Relaxed structures from a DFT study of an adlayer of CN on Si-terminated tetragonal MoSi2(112)

They can include metastable forms and reference structures, such as a clean host or a free molecule. Learned potentials proposed many of the starting structures, and made any amorphous part.

A slab (CMo24NSi60), relaxed in rev-vdW-DF2 with the first 48 atoms held:
86
Lattice="12.8556 0 0 -3.222 9.6417 0 0 0 25" pbc="T T F"
Si 3.178 3.18 6
Si 9.606 3.18 6
Si -0.039 6.394 6
Si 6.389 6.394 6
Si 3.172 9.608 6
Si 9.6 9.608 6
Si 5.609 2.397 6.673
Si 12.036 2.397 6.673
Si 2.392 5.611 6.673
Si 8.82 5.611 6.673
Si -0.825 8.825 6.673
Si 5.603 8.825 6.673
Mo 1.581 1.583 7.321
Mo 8.009 1.583 7.321
Mo 4.793 4.797 7.321
Mo 11.22 4.797 7.321
Mo 1.576 8.011 7.321
Mo 8.004 8.011 7.321
Si 3.982 0.769 7.968
Si 10.41 0.769 7.968
Si 0.765 3.983 7.968
Si 7.193 3.983 7.968
Si 3.977 7.197 7.968
Si 10.404 7.197 7.968
Si 3.196 3.199 8.641
Si 9.624 3.199 8.641
Si -0.02 6.413 8.641
Si 6.407 6.413 8.641
Si 3.191 9.627 8.641
Si 9.619 9.627 8.641
Mo 5.597 2.385 9.289
Mo 12.024 2.385 9.289
Mo 2.38 5.599 9.289
Mo 8.808 5.599 9.289
Mo -0.836 8.813 9.289
Mo 5.591 8.813 9.289
Si 1.57 1.571 9.937
Si 7.997 1.571 9.937
Si 4.781 4.785 9.937
Si 11.209 4.785 9.937
Si 1.564 7.999 9.937
Si 7.992 7.999 9.937
Si 4 0.787 10.609
Si 10.428 0.787 10.609
Si 0.784 4.001 10.609
Si 7.212 4.001 10.609
Si 3.995 7.215 10.609
Si 10.423 7.215 10.609
Mo 3.187 3.19 11.262
Mo 9.612 3.198 11.256
Mo -0.029 6.406 11.262
Mo 6.398 6.405 11.265
Mo 3.184 9.621 11.265
Mo 9.615 9.617 11.261
Si 5.618 2.395 11.845
Si 12.042 2.402 11.843
Si 2.398 5.606 11.845
Si 8.825 5.609 11.843
Si -0.819 8.822 11.844
Si 5.609 8.829 11.843
Si 1.572 1.59 12.725
Si 4.781 4.803 12.737
Si 11.209 4.802 12.734
Si 1.565 8.019 12.732
Si 7.985 8.025 12.747
Si 8.012 1.586 12.75
Mo 10.438 0.805 13.147
Mo 4.025 0.806 13.17
Mo 0.803 4.021 13.174
Mo 7.232 4.02 13.17
Mo -2.417 7.237 13.168
Mo 4.012 7.229 13.161
Si 3.152 3.218 13.861
Si 9.591 3.211 13.858
Si -0.066 6.43 13.861
Si 6.358 6.446 13.863
Si 3.173 9.623 13.853
Si 9.563 9.639 13.864
Si 11.98 2.524 14.308
Si 5.535 2.578 14.316
Si 2.322 5.809 14.314
Si 8.755 5.774 14.314
Si -0.895 9.007 14.314
Si 5.532 8.992 14.438
C 5.562 8.93 16.294
N 5.626 8.926 17.46

A slab (CMo24NSi60), relaxed in rev-vdW-DF2 with the first 48 atoms held:
86
Lattice="12.8556 0 0 -3.222 9.6417 0 0 0 25" pbc="T T F"
Si 3.178 3.18 6
Si 9.606 3.18 6
Si -0.039 6.394 6
Si 6.389 6.394 6
Si 3.172 9.608 6
Si 9.6 9.608 6
Si 5.609 2.397 6.673
Si 12.036 2.397 6.673
Si 2.392 5.611 6.673
Si 8.82 5.611 6.673
Si -0.825 8.825 6.673
Si 5.603 8.825 6.673
Mo 1.581 1.583 7.321
Mo 8.009 1.583 7.321
Mo 4.793 4.797 7.321
Mo 11.22 4.797 7.321
Mo 1.576 8.011 7.321
Mo 8.004 8.011 7.321
Si 3.982 0.769 7.968
Si 10.41 0.769 7.968
Si 0.765 3.983 7.968
Si 7.193 3.983 7.968
Si 3.977 7.197 7.968
Si 10.404 7.197 7.968
Si 3.196 3.199 8.641
Si 9.624 3.199 8.641
Si -0.02 6.413 8.641
Si 6.407 6.413 8.641
Si 3.191 9.627 8.641
Si 9.619 9.627 8.641
Mo 5.597 2.385 9.289
Mo 12.024 2.385 9.289
Mo 2.38 5.599 9.289
Mo 8.808 5.599 9.289
Mo -0.836 8.813 9.289
Mo 5.591 8.813 9.289
Si 1.57 1.571 9.937
Si 7.997 1.571 9.937
Si 4.781 4.785 9.937
Si 11.209 4.785 9.937
Si 1.564 7.999 9.937
Si 7.992 7.999 9.937
Si 4 0.787 10.609
Si 10.428 0.787 10.609
Si 0.784 4.001 10.609
Si 7.212 4.001 10.609
Si 3.995 7.215 10.609
Si 10.423 7.215 10.609
Mo 3.192 3.176 11.291
Mo 9.609 3.192 11.263
Mo -0.033 6.409 11.261
Mo 6.394 6.401 11.262
Mo 3.163 9.619 11.275
Mo 9.62 9.618 11.277
Si 8.821 5.61 11.841
Si 5.639 2.387 11.851
Si 12.042 2.398 11.856
Si 2.392 5.613 11.863
Si -0.81 8.816 11.853
Si 5.597 8.837 11.86
Si 1.565 1.594 12.713
Si 4.78 4.835 12.684
Si 11.201 4.802 12.711
Si 7.981 8.017 12.717
Si 7.995 1.601 12.756
Si 1.557 8.014 12.754
Mo 10.443 0.819 13.172
Mo 0.802 4.032 13.172
Mo 7.25 4.051 13.168
Mo 4.023 7.232 13.165
Mo 10.438 7.217 13.163
Mo 4.034 0.807 13.277
Si 6.426 0.006 13.856
Si 12.728 0.047 13.859
Si 3.107 3.236 13.878
Si 9.565 3.228 13.862
Si -0.079 6.434 13.854
Si 6.372 6.443 13.859
Si 11.896 2.688 14.343
Si 5.455 2.811 14.3
Si 8.742 5.823 14.322
Si 2.261 5.893 14.355
Si -1.172 8.99 14.38
Si 5.588 8.955 14.364
C 3.537 0.326 15.205
N -0.39 9.415 16.045

A slab (C4Mo24N4Si60), relaxed in rev-vdW-DF2 with the first 48 atoms held:
92
Lattice="12.8556 0 0 -3.222 9.6417 0 0 0 25" pbc="T T F"
Si 3.178 3.18 6
Si 9.606 3.18 6
Si -0.039 6.394 6
Si 6.389 6.394 6
Si 3.172 9.608 6
Si 9.6 9.608 6
Si 5.609 2.397 6.673
Si 12.036 2.397 6.673
Si 2.392 5.611 6.673
Si 8.82 5.611 6.673
Si -0.825 8.825 6.673
Si 5.603 8.825 6.673
Mo 1.581 1.583 7.321
Mo 8.009 1.583 7.321
Mo 4.793 4.797 7.321
Mo 11.22 4.797 7.321
Mo 1.576 8.011 7.321
Mo 8.004 8.011 7.321
Si 3.982 0.769 7.968
Si 10.41 0.769 7.968
Si 0.765 3.983 7.968
Si 7.193 3.983 7.968
Si 3.977 7.197 7.968
Si 10.404 7.197 7.968
Si 3.196 3.199 8.641
Si 9.624 3.199 8.641
Si -0.02 6.413 8.641
Si 6.407 6.413 8.641
Si 3.191 9.627 8.641
Si 9.619 9.627 8.641
Mo 5.597 2.385 9.289
Mo 12.024 2.385 9.289
Mo 2.38 5.599 9.289
Mo 8.808 5.599 9.289
Mo -0.836 8.813 9.289
Mo 5.591 8.813 9.289
Si 1.57 1.571 9.937
Si 7.997 1.571 9.937
Si 4.781 4.785 9.937
Si 11.209 4.785 9.937
Si 1.564 7.999 9.937
Si 7.992 7.999 9.937
Si 4 0.787 10.609
Si 10.428 0.787 10.609
Si 0.784 4.001 10.609
Si 7.212 4.001 10.609
Si 3.995 7.215 10.609
Si 10.423 7.215 10.609
Mo 3.189 3.211 11.272
Mo 9.622 3.192 11.255
Mo -0.022 6.402 11.263
Mo 6.384 6.415 11.278
Mo 3.204 9.601 11.275
Mo 9.618 9.614 11.258
Si 12.036 2.396 11.837
Si 8.82 5.615 11.846
Si 5.621 2.401 11.855
Si 2.382 5.62 11.869
Si -0.822 8.827 11.855
Si 5.607 8.84 11.857
Si 1.594 1.561 12.731
Si 4.813 4.778 12.727
Si 11.219 4.779 12.717
Si 8.019 8.015 12.718
Si 8.032 1.573 12.751
Si 1.569 7.995 12.756
Mo 4.018 0.781 13.117
Mo 10.458 0.796 13.14
Mo 7.234 4.006 13.149
Mo 0.778 4.011 13.165
Mo 10.434 7.226 13.161
Mo 4.015 7.248 13.283
Si 3.184 9.603 13.844
Si 3.276 3.056 13.858
Si 9.635 3.121 13.869
Si 6.438 6.347 13.862
Si -0.047 6.373 13.852
Si 9.653 9.559 13.869
Si -0.659 2.306 14.292
Si 9.012 5.502 14.303
Si 2.539 5.242 14.394
Si 5.852 2.257 14.464
Si -0.602 8.729 14.458
Si 5.946 8.688 14.452
C 3.51 6.748 15.209
N 2.958 6.048 16.044
C 5.754 2.334 16.305
C -0.704 8.745 16.301
C 5.832 8.737 16.295
N 5.72 2.453 17.465
N -0.761 8.803 17.465
N 5.801 8.811 17.459

A slab (C4Mo24N4Si60), relaxed in rev-vdW-DF2 with the first 48 atoms held:
92
Lattice="12.8556 0 0 -3.222 9.6417 0 0 0 25" pbc="T T F"
Si 3.178 3.18 6
Si 9.606 3.18 6
Si -0.039 6.394 6
Si 6.389 6.394 6
Si 3.172 9.608 6
Si 9.6 9.608 6
Si 5.609 2.397 6.673
Si 12.036 2.397 6.673
Si 2.392 5.611 6.673
Si 8.82 5.611 6.673
Si -0.825 8.825 6.673
Si 5.603 8.825 6.673
Mo 1.581 1.583 7.321
Mo 8.009 1.583 7.321
Mo 4.793 4.797 7.321
Mo 11.22 4.797 7.321
Mo 1.576 8.011 7.321
Mo 8.004 8.011 7.321
Si 3.982 0.769 7.968
Si 10.41 0.769 7.968
Si 0.765 3.983 7.968
Si 7.193 3.983 7.968
Si 3.977 7.197 7.968
Si 10.404 7.197 7.968
Si 3.196 3.199 8.641
Si 9.624 3.199 8.641
Si -0.02 6.413 8.641
Si 6.407 6.413 8.641
Si 3.191 9.627 8.641
Si 9.619 9.627 8.641
Mo 5.597 2.385 9.289
Mo 12.024 2.385 9.289
Mo 2.38 5.599 9.289
Mo 8.808 5.599 9.289
Mo -0.836 8.813 9.289
Mo 5.591 8.813 9.289
Si 1.57 1.571 9.937
Si 7.997 1.571 9.937
Si 4.781 4.785 9.937
Si 11.209 4.785 9.937
Si 1.564 7.999 9.937
Si 7.992 7.999 9.937
Si 4 0.787 10.609
Si 10.428 0.787 10.609
Si 0.784 4.001 10.609
Si 7.212 4.001 10.609
Si 3.995 7.215 10.609
Si 10.423 7.215 10.609
Mo 3.177 3.203 11.29
Mo 9.626 3.191 11.252
Mo -0.018 6.39 11.277
Mo 6.394 6.404 11.26
Mo 3.195 9.617 11.262
Mo 9.616 9.627 11.264
Si 2.379 5.639 11.85
Si 8.831 5.611 11.847
Si 5.602 8.822 11.845
Si 5.615 2.394 11.858
Si 12.032 2.402 11.877
Si -0.821 8.831 11.86
Si 1.59 1.562 12.726
Si 4.845 4.779 12.682
Si 11.216 4.771 12.748
Si 1.593 8.009 12.743
Si 7.994 8.003 12.746
Si 8.011 1.574 12.752
Mo 4.021 0.782 13.128
Mo 10.414 0.778 13.121
Mo 7.232 4.01 13.152
Mo 4.028 7.245 13.168
Mo 10.434 7.225 13.154
Mo 0.81 4.032 13.283
Si -0.033 6.393 13.844
Si 3.244 3.061 13.89
Si 9.625 3.153 13.853
Si 6.402 6.379 13.862
Si -3.171 9.528 13.853
Si 3.192 9.575 13.862
Si 2.823 5.428 14.277
Si 8.922 5.594 14.311
Si 12.071 2.057 14.422
Si 5.822 2.277 14.452
Si -0.544 8.693 14.48
Si 5.768 8.776 14.457
C 0.307 3.506 15.199
N -0.273 2.831 16.04
C 5.74 2.35 16.295
C -0.682 8.696 16.321
C 5.737 8.742 16.302
N 5.712 2.468 17.456
N -0.745 8.73 17.486
N 5.763 8.753 17.469

A slab (C4Mo24N4Si60), relaxed in rev-vdW-DF2 with the first 48 atoms held:
92
Lattice="12.8556 0 0 -3.222 9.6417 0 0 0 25" pbc="T T F"
Si 3.178 3.18 6
Si 9.606 3.18 6
Si -0.039 6.394 6
Si 6.389 6.394 6
Si 3.172 9.608 6
Si 9.6 9.608 6
Si 5.609 2.397 6.673
Si 12.036 2.397 6.673
Si 2.392 5.611 6.673
Si 8.82 5.611 6.673
Si -0.825 8.825 6.673
Si 5.603 8.825 6.673
Mo 1.581 1.583 7.321
Mo 8.009 1.583 7.321
Mo 4.793 4.797 7.321
Mo 11.22 4.797 7.321
Mo 1.576 8.011 7.321
Mo 8.004 8.011 7.321
Si 3.982 0.769 7.968
Si 10.41 0.769 7.968
Si 0.765 3.983 7.968
Si 7.193 3.983 7.968
Si 3.977 7.197 7.968
Si 10.404 7.197 7.968
Si 3.196 3.199 8.641
Si 9.624 3.199 8.641
Si -0.02 6.413 8.641
Si 6.407 6.413 8.641
Si 3.191 9.627 8.641
Si 9.619 9.627 8.641
Mo 5.597 2.385 9.289
Mo 12.024 2.385 9.289
Mo 2.38 5.599 9.289
Mo 8.808 5.599 9.289
Mo -0.836 8.813 9.289
Mo 5.591 8.813 9.289
Si 1.57 1.571 9.937
Si 7.997 1.571 9.937
Si 4.781 4.785 9.937
Si 11.209 4.785 9.937
Si 1.564 7.999 9.937
Si 7.992 7.999 9.937
Si 4 0.787 10.609
Si 10.428 0.787 10.609
Si 0.784 4.001 10.609
Si 7.212 4.001 10.609
Si 3.995 7.215 10.609
Si 10.423 7.215 10.609
Mo 3.197 3.201 11.263
Mo 9.621 3.195 11.259
Mo -0.028 6.406 11.256
Mo 6.387 6.414 11.276
Mo 3.193 9.606 11.28
Mo 9.62 9.614 11.261
Si 12.036 2.392 11.848
Si 8.822 5.617 11.841
Si -0.821 8.824 11.847
Si 5.611 2.405 11.856
Si 2.389 5.617 11.872
Si 5.606 8.839 11.86
Si 1.571 1.579 12.743
Si 8.032 1.577 12.741
Si 4.806 4.78 12.744
Si 11.23 4.778 12.733
Si 8.018 8.015 12.712
Si 1.572 7.987 12.757
Mo 10.451 0.793 13.122
Mo 0.772 3.994 13.119
Mo 4.011 0.797 13.159
Mo 7.237 4.006 13.155
Mo -2.417 7.231 13.185
Mo 4.02 7.249 13.279
Si 3.252 3.106 13.848
Si 3.203 9.606 13.845
Si 9.652 3.103 13.869
Si -0.011 6.373 13.853
Si 6.435 6.359 13.858
Si 9.588 9.613 13.864
Si 8.988 5.498 14.293
Si -0.714 8.824 14.318
Si -0.702 2.367 14.447
Si 2.43 5.286 14.413
Si 5.865 2.257 14.467
Si 5.95 8.707 14.465
C 3.519 6.731 15.198
N 2.94 6.056 16.039
C 5.724 2.336 16.305
C -0.736 2.38 16.293
C 5.817 8.704 16.307
N -0.719 2.448 17.458
N 5.65 2.442 17.465
N 5.764 8.725 17.473

A slab (C6Mo24N6Si60), relaxed in rev-vdW-DF2 with the first 48 atoms held:
96
Lattice="12.8556 0 0 -3.222 9.6417 0 0 0 25" pbc="T T F"
Si 3.178 3.18 6
Si 9.606 3.18 6
Si -0.039 6.394 6
Si 6.389 6.394 6
Si 3.172 9.608 6
Si 9.6 9.608 6
Si 5.609 2.397 6.673
Si 12.036 2.397 6.673
Si 2.392 5.611 6.673
Si 8.82 5.611 6.673
Si -0.825 8.825 6.673
Si 5.603 8.825 6.673
Mo 1.581 1.583 7.321
Mo 8.009 1.583 7.321
Mo 4.793 4.797 7.321
Mo 11.22 4.797 7.321
Mo 1.576 8.011 7.321
Mo 8.004 8.011 7.321
Si 3.982 0.769 7.968
Si 10.41 0.769 7.968
Si 0.765 3.983 7.968
Si 7.193 3.983 7.968
Si 3.977 7.197 7.968
Si 10.404 7.197 7.968
Si 3.196 3.199 8.641
Si 9.624 3.199 8.641
Si -0.02 6.413 8.641
Si 6.407 6.413 8.641
Si 3.191 9.627 8.641
Si 9.619 9.627 8.641
Mo 5.597 2.385 9.289
Mo 12.024 2.385 9.289
Mo 2.38 5.599 9.289
Mo 8.808 5.599 9.289
Mo -0.836 8.813 9.289
Mo 5.591 8.813 9.289
Si 1.57 1.571 9.937
Si 7.997 1.571 9.937
Si 4.781 4.785 9.937
Si 11.209 4.785 9.937
Si 1.564 7.999 9.937
Si 7.992 7.999 9.937
Si 4 0.787 10.609
Si 10.428 0.787 10.609
Si 0.784 4.001 10.609
Si 7.212 4.001 10.609
Si 3.995 7.215 10.609
Si 10.423 7.215 10.609
Mo 3.186 3.208 11.251
Mo 9.614 3.208 11.251
Mo -0.036 6.41 11.274
Mo 6.392 6.41 11.274
Mo 3.196 9.607 11.279
Mo 9.624 9.607 11.28
Si 5.596 2.409 11.85
Si 12.024 2.409 11.85
Si 2.396 5.613 11.891
Si 8.824 5.614 11.891
Si -0.804 8.827 11.864
Si 5.623 8.827 11.864
Si 1.58 1.592 12.708
Si 8.007 1.593 12.709
Si 1.571 8.034 12.744
Si 7.999 8.034 12.745
Si 4.782 4.79 12.774
Si 11.21 4.791 12.773
Mo 4.006 0.822 13.121
Mo 10.433 0.822 13.121
Mo 0.779 3.978 13.122
Mo 7.207 3.979 13.123
Mo -2.403 7.245 13.281
Mo 4.024 7.245 13.281
Si 3.174 3.176 13.839
Si 9.602 3.176 13.838
Si -0.05 6.485 13.842
Si 6.378 6.484 13.843
Si 6.343 0.03 13.866
Si 12.769 0.03 13.866
Si 5.571 2.535 14.464
Si 11.999 2.534 14.464
Si 2.085 5.543 14.472
Si 8.515 5.541 14.473
Si -0.942 9.178 14.469
Si 5.488 9.174 14.469
C 3.483 6.739 15.189
C 9.912 6.739 15.188
N 2.84 6.149 16.048
N 9.269 6.149 16.048
C 5.507 2.537 16.305
C 11.935 2.535 16.305
C -0.898 8.992 16.302
C 5.532 8.989 16.302
N 5.497 2.585 17.471
N 11.926 2.583 17.471
N -0.832 8.885 17.463
N 5.598 8.882 17.463

A slab (C6Mo24N6Si60), relaxed in rev-vdW-DF2 with the first 48 atoms held:
96
Lattice="12.8556 0 0 -3.222 9.6417 0 0 0 25" pbc="T T F"
Si 3.178 3.18 6
Si 9.606 3.18 6
Si -0.039 6.394 6
Si 6.389 6.394 6
Si 3.172 9.608 6
Si 9.6 9.608 6
Si 5.609 2.397 6.673
Si 12.036 2.397 6.673
Si 2.392 5.611 6.673
Si 8.82 5.611 6.673
Si -0.825 8.825 6.673
Si 5.603 8.825 6.673
Mo 1.581 1.583 7.321
Mo 8.009 1.583 7.321
Mo 4.793 4.797 7.321
Mo 11.22 4.797 7.321
Mo 1.576 8.011 7.321
Mo 8.004 8.011 7.321
Si 3.982 0.769 7.968
Si 10.41 0.769 7.968
Si 0.765 3.983 7.968
Si 7.193 3.983 7.968
Si 3.977 7.197 7.968
Si 10.404 7.197 7.968
Si 3.196 3.199 8.641
Si 9.624 3.199 8.641
Si -0.02 6.413 8.641
Si 6.407 6.413 8.641
Si 3.191 9.627 8.641
Si 9.619 9.627 8.641
Mo 5.597 2.385 9.289
Mo 12.024 2.385 9.289
Mo 2.38 5.599 9.289
Mo 8.808 5.599 9.289
Mo -0.836 8.813 9.289
Mo 5.591 8.813 9.289
Si 1.57 1.571 9.937
Si 7.997 1.571 9.937
Si 4.781 4.785 9.937
Si 11.209 4.785 9.937
Si 1.564 7.999 9.937
Si 7.992 7.999 9.937
Si 4 0.787 10.609
Si 10.428 0.787 10.609
Si 0.784 4.001 10.609
Si 7.212 4.001 10.609
Si 3.995 7.215 10.609
Si 10.423 7.215 10.609
Mo 3.177 3.206 11.274
Mo 9.631 3.193 11.254
Mo -0.009 6.392 11.271
Mo 6.411 6.409 11.254
Mo 3.192 9.627 11.253
Mo 9.616 9.636 11.261
Si 5.615 2.397 11.86
Si 12.033 2.401 11.895
Si 2.396 5.627 11.868
Si 8.828 5.61 11.859
Si -0.82 8.838 11.864
Si 5.604 8.817 11.855
Si 1.596 1.576 12.736
Si 4.81 4.798 12.727
Si 8 1.573 12.756
Si 11.209 4.79 12.765
Si 1.596 8.007 12.751
Si 7.998 8.004 12.763
Mo 4.019 0.791 13.127
Mo 10.406 0.777 13.126
Mo 7.216 4 13.126
Mo 4.021 7.223 13.122
Mo 10.429 7.218 13.122
Mo 0.812 4.034 13.28
Si 9.578 3.19 13.843
Si -0.036 6.397 13.842
Si -3.17 9.529 13.849
Si 3.237 3.135 13.86
Si 6.395 6.372 13.86
Si 3.18 9.575 13.857
Si 12.001 2.072 14.449
Si 5.734 2.358 14.469
Si 2.716 5.517 14.476
Si 8.861 5.624 14.452
Si -0.61 8.723 14.476
Si 5.662 8.826 14.463
C 0.292 3.506 15.191
N -0.295 2.85 16.04
C 5.673 2.373 16.307
C 2.545 5.526 16.308
C 8.925 5.616 16.29
C -0.747 8.784 16.309
C 5.661 8.806 16.303
N 5.669 2.429 17.473
N 2.437 5.57 17.47
N 9.016 5.656 17.453
N 5.699 8.835 17.469
N -0.818 8.884 17.47

A slab (C6Mo24N6Si60), relaxed in rev-vdW-DF2 with the first 48 atoms held:
96
Lattice="12.8556 0 0 -3.222 9.6417 0 0 0 25" pbc="T T F"
Si 3.178 3.18 6
Si 9.606 3.18 6
Si -0.039 6.394 6
Si 6.389 6.394 6
Si 3.172 9.608 6
Si 9.6 9.608 6
Si 5.609 2.397 6.673
Si 12.036 2.397 6.673
Si 2.392 5.611 6.673
Si 8.82 5.611 6.673
Si -0.825 8.825 6.673
Si 5.603 8.825 6.673
Mo 1.581 1.583 7.321
Mo 8.009 1.583 7.321
Mo 4.793 4.797 7.321
Mo 11.22 4.797 7.321
Mo 1.576 8.011 7.321
Mo 8.004 8.011 7.321
Si 3.982 0.769 7.968
Si 10.41 0.769 7.968
Si 0.765 3.983 7.968
Si 7.193 3.983 7.968
Si 3.977 7.197 7.968
Si 10.404 7.197 7.968
Si 3.196 3.199 8.641
Si 9.624 3.199 8.641
Si -0.02 6.413 8.641
Si 6.407 6.413 8.641
Si 3.191 9.627 8.641
Si 9.619 9.627 8.641
Mo 5.597 2.385 9.289
Mo 12.024 2.385 9.289
Mo 2.38 5.599 9.289
Mo 8.808 5.599 9.289
Mo -0.836 8.813 9.289
Mo 5.591 8.813 9.289
Si 1.57 1.571 9.937
Si 7.997 1.571 9.937
Si 4.781 4.785 9.937
Si 11.209 4.785 9.937
Si 1.564 7.999 9.937
Si 7.992 7.999 9.937
Si 4 0.787 10.609
Si 10.428 0.787 10.609
Si 0.784 4.001 10.609
Si 7.212 4.001 10.609
Si 3.995 7.215 10.609
Si 10.423 7.215 10.609
Mo 3.191 3.203 11.252
Mo 9.62 3.206 11.251
Mo -0.044 6.419 11.272
Mo 6.42 6.407 11.264
Mo 3.193 9.631 11.256
Mo 9.626 9.61 11.275
Si 5.599 2.399 11.855
Si 12.034 2.412 11.858
Si 2.4 5.617 11.861
Si 8.828 5.604 11.893
Si -0.807 8.827 11.865
Si 5.611 8.823 11.862
Si 1.582 1.596 12.734
Si 8 1.579 12.736
Si 8 8.023 12.731
Si 4.782 4.793 12.763
Si 11.216 4.788 12.772
Si 1.569 8.022 12.764
Mo 4.009 0.81 13.12
Mo 10.427 0.801 13.126
Mo 0.794 4.003 13.125
Mo 7.203 3.978 13.128
Mo 3.994 7.224 13.125
Mo -2.395 7.242 13.281
Si 9.599 3.162 13.838
Si -0.006 6.388 13.848
Si 12.781 0.017 13.861
Si 3.151 3.193 13.856
Si 6.303 6.483 13.851
Si 3.128 9.62 13.857
Si 8.482 5.6 14.444
Si -0.832 2.494 14.462
Si 5.578 2.487 14.465
Si 2.37 5.721 14.474
Si 5.495 9.016 14.463
Si -0.889 9.117 14.475
C 9.947 6.705 15.192
N 9.282 6.122 16.036
C 5.57 2.469 16.305
C 11.992 2.516 16.3
C 2.368 5.67 16.311
C 5.595 8.917 16.297
C -0.904 8.97 16.309
N 5.615 2.489 17.471
N -0.846 2.576 17.466
N 2.418 5.668 17.478
N -0.879 8.886 17.473
N 5.727 8.882 17.456

A slab (C8Mo24N8Si60), relaxed in rev-vdW-DF2 with the first 48 atoms held:
100
Lattice="12.8556 0 0 -3.222 9.6417 0 0 0 25" pbc="T T F"
Si 3.178 3.18 6
Si 9.606 3.18 6
Si -0.039 6.394 6
Si 6.389 6.394 6
Si 3.172 9.608 6
Si 9.6 9.608 6
Si 5.609 2.397 6.673
Si 12.036 2.397 6.673
Si 2.392 5.611 6.673
Si 8.82 5.611 6.673
Si -0.825 8.825 6.673
Si 5.603 8.825 6.673
Mo 1.581 1.583 7.321
Mo 8.009 1.583 7.321
Mo 4.793 4.797 7.321
Mo 11.22 4.797 7.321
Mo 1.576 8.011 7.321
Mo 8.004 8.011 7.321
Si 3.982 0.769 7.968
Si 10.41 0.769 7.968
Si 0.765 3.983 7.968
Si 7.193 3.983 7.968
Si 3.977 7.197 7.968
Si 10.404 7.197 7.968
Si 3.196 3.199 8.641
Si 9.624 3.199 8.641
Si -0.02 6.413 8.641
Si 6.407 6.413 8.641
Si 3.191 9.627 8.641
Si 9.619 9.627 8.641
Mo 5.597 2.385 9.289
Mo 12.024 2.385 9.289
Mo 2.38 5.599 9.289
Mo 8.808 5.599 9.289
Mo -0.836 8.813 9.289
Mo 5.591 8.813 9.289
Si 1.57 1.571 9.937
Si 7.997 1.571 9.937
Si 4.781 4.785 9.937
Si 11.209 4.785 9.937
Si 1.564 7.999 9.937
Si 7.992 7.999 9.937
Si 4 0.787 10.609
Si 10.428 0.787 10.609
Si 0.784 4.001 10.609
Si 7.212 4.001 10.609
Si 3.995 7.215 10.609
Si 10.423 7.215 10.609
Mo 9.598 3.189 11.238
Mo 6.413 6.387 11.246
Mo 3.186 9.619 11.221
Mo 3.185 3.196 11.259
Mo -0.029 6.4 11.293
Mo 9.613 9.611 11.285
Si 5.578 2.403 11.874
Si 2.421 5.624 11.872
Si 8.786 5.612 11.883
Si -0.805 8.825 11.883
Si 5.576 8.805 11.872
Si 12.017 2.379 12.046
Si 8.074 1.575 12.577
Si 1.656 8.048 12.639
Si 1.619 1.621 12.685
Si -1.531 4.74 12.658
Si 4.776 4.782 12.698
Si 8.023 7.99 12.77
Mo 4.023 0.774 13.137
Mo 4.029 7.217 13.13
Mo 10.39 0.756 13.18
Mo 7.197 4.013 13.25
Mo 0.873 4.066 13.216
Mo -2.395 7.226 13.223
Si 6.405 6.378 13.804
Si -3.007 9.556 13.813
Si 3.235 3.076 13.878
Si 0.06 6.392 13.864
Si 6.066 1.824 14.19
Si 9.381 4.999 14.194
Si 9.344 2.696 14.392
Si 2.797 5.431 14.487
Si -0.437 8.653 14.509
Si 5.773 8.671 14.486
Si 2.98 9.141 14.469
Si 11.743 1.452 14.966
C 0.205 3.311 14.958
C 9.899 6.696 15.143
C 6.198 3.291 15.344
N 6.375 4.441 15.606
N -0.311 2.71 15.894
N 9.443 5.892 15.923
C 8.882 2.433 16.168
C 2.462 8.864 16.219
C 2.745 5.296 16.322
C 5.903 8.542 16.317
C -0.955 8.833 16.273
N 8.597 2.209 17.278
N 2.101 8.635 17.305
N -1.437 9.053 17.313
N 2.724 5.159 17.48
N 6.06 8.438 17.469
